Relaxed structures: Si0.53125Ge0.375Sn0.09375/Ge on Si0.5Ge0.5(110)

Each layer is strained to the substrate's lattice, and an alloy is one quasirandom cell.

Bulk Si0.53125Ge0.375Sn0.09375, strained in its (110) plane (12 Ge, 17 Si and 3 Sn atoms), relaxed in r2SCAN+rVV10:
32
Lattice="7.8362 0 0 0 11.082 0 0 0 7.9819" pbc="T T T"
Si 7.835 0.014 1.024
Ge 1.992 4.115 1.012
Ge 0.123 5.672 1.047
Si 3.802 5.659 1.037
Si 5.868 9.77 1.01
Si 3.928 11.075 1.046
Sn 5.859 4.234 1.13
Ge 1.975 9.723 1.056
Si 0.051 7.084 2.929
Si 3.905 1.319 2.998
Si 0.01 1.366 2.989
Si 1.978 2.689 2.977
Si 3.857 6.976 2.979
Si 1.976 8.362 3.019
Ge 5.854 8.361 2.971
Si 5.854 2.631 3.074
Si 5.779 4.109 4.843
Ge 3.905 5.543 4.928
Sn 7.831 5.551 4.936
Si 1.99 9.682 4.939
Si 3.89 11.032 4.943
Ge 2.034 3.996 4.985
Si 5.856 9.722 4.978
Ge 0.041 11.052 4.97
Sn 5.88 2.691 6.9
Ge 3.8 1.218 6.986
Si 0.122 1.273 7.001
Si 1.963 2.708 7.01
Ge 3.906 6.925 6.985
Ge 0.007 7.031 7.042
Ge 1.983 8.404 6.961
Ge 5.85 8.408 7.006

A superlattice of the two layers (88 Ge, 34 Si and 6 Sn atoms), relaxed in r2SCAN:
128
Lattice="7.8362 0 0 0 11.082 0 0 0 32.1018" pbc="T T T"
Si 3.945 0.023 1.022
Sn 5.852 4.165 1.024
Ge 0.095 5.65 1.015
Ge 1.967 9.762 1.032
Si 5.868 9.762 1.027
Si 7.807 0.021 1.062
Ge 1.991 4.156 1.081
Si 3.823 5.652 1.057
Si 0.041 7.093 2.884
Si 3.904 1.307 2.999
Si 0.005 1.368 3.009
Si 5.847 2.626 3.037
Si 1.98 2.681 2.994
Si 3.865 6.979 2.982
Si 1.979 8.37 2.987
Ge 5.848 8.366 2.985
Si 5.779 4.117 4.803
Ge 3.902 5.543 4.921
Sn 7.834 5.557 4.898
Si 1.986 9.67 4.926
Si 3.885 11.023 4.94
Ge 2.033 3.996 4.987
Si 5.855 9.723 4.983
Ge 0.04 11.047 4.974
Sn 5.883 2.7 6.874
Ge 1.981 8.392 6.948
Ge 3.802 1.222 6.972
Si 0.121 1.273 6.992
Si 1.961 2.706 7.004
Ge 3.907 6.916 6.976
Ge 0.004 7.018 7.024
Ge 5.85 8.399 6.996
Si 7.831 0.009 8.986
Ge 1.991 4.108 8.982
Si 3.801 5.649 9.004
Ge 0.12 5.661 9.018
Ge 1.974 9.721 9.021
Si 5.868 9.764 8.972
Si 3.93 11.07 9.007
Sn 5.855 4.218 9.116
Si 0.012 1.353 10.945
Si 1.979 2.673 10.933
Si 3.856 6.974 10.932
Si 0.053 7.08 10.899
Ge 5.855 8.354 10.924
Si 3.903 1.303 10.961
Si 1.977 8.363 10.988
Si 5.854 2.611 11.071
Si 5.779 4.097 12.844
Ge 2.037 3.987 12.925
Ge 3.906 5.526 12.86
Sn 7.834 5.538 12.902
Si 1.986 9.665 12.923
Si 5.857 9.717 12.921
Ge 0.035 11.045 12.919
Si 3.891 11.022 12.906
Ge 3.814 1.239 14.925
Si 0.111 1.299 14.917
Si 1.962 2.696 14.939
Ge 3.928 6.889 14.908
Ge 1.984 8.34 14.929
Ge 5.854 8.365 14.91
Sn 5.879 2.746 14.969
Ge 7.829 6.982 15.038
Ge 0.027 0.006 16.933
Ge 1.958 4.101 16.905
Ge 0.023 5.572 17.013
Ge 3.897 5.561 16.962
Ge 1.967 9.651 16.993
Ge 5.877 9.696 16.956
Ge 3.901 11.067 17.001
Ge 5.88 4.207 17.081
Ge 0.005 1.371 18.968
Ge 3.917 1.389 18.991
Ge 1.956 2.793 18.973
Ge 5.884 2.788 19.035
Ge 0.013 6.908 19.034
Ge 3.908 6.918 18.989
Ge 1.955 8.32 19.02
Ge 5.885 8.318 18.975
Ge -0.001 0.018 21.001
Ge 3.922 0.022 21.009
Ge 1.96 4.146 21.006
Ge 5.879 4.141 21.045
Ge -0.001 5.551 21.042
Ge 3.922 5.555 21.013
Ge 1.962 9.7 21.018
Ge 5.877 9.685 21
Ge 0.001 1.373 23.032
Ge 3.92 1.373 23.038
Ge 1.961 2.784 23.031
Ge 5.877 2.779 23.046
Ge 0.003 6.927 23.044
Ge 3.918 6.922 23.034
Ge 1.961 8.335 23.034
Ge 5.877 8.334 23.033
Ge 5.878 4.155 25.041
Ge 0.003 0.018 25.061
Ge 3.917 0.018 25.062
Ge 1.96 4.148 25.055
Ge 0.001 5.56 25.053
Ge 3.919 5.56 25.058
Ge 1.961 9.689 25.057
Ge 5.877 9.691 25.062
Ge 5.877 2.799 27.046
Ge 3.921 1.388 27.079
Ge 7.834 1.386 27.084
Ge 1.96 2.797 27.086
Ge 0 6.918 27.07
Ge 3.919 6.914 27.089
Ge 1.96 8.321 27.069
Ge 5.877 8.328 27.087
Ge 0.006 0.015 29.104
Ge 3.914 0.017 29.092
Ge 1.958 4.154 29.118
Ge 5.878 4.152 29.053
Ge 3.92 5.569 29.127
Ge 7.835 5.569 29.091
Ge 1.963 9.698 29.069
Ge 5.875 9.688 29.114
Ge 5.879 2.728 31.001
Ge 3.909 1.351 31.13
Ge 1.96 2.792 31.145
Ge 0.014 6.962 31.087
Ge 1.958 8.386 31.106
Ge 0.011 1.343 31.153
Ge 3.898 6.948 31.155
Ge 5.873 8.366 31.173
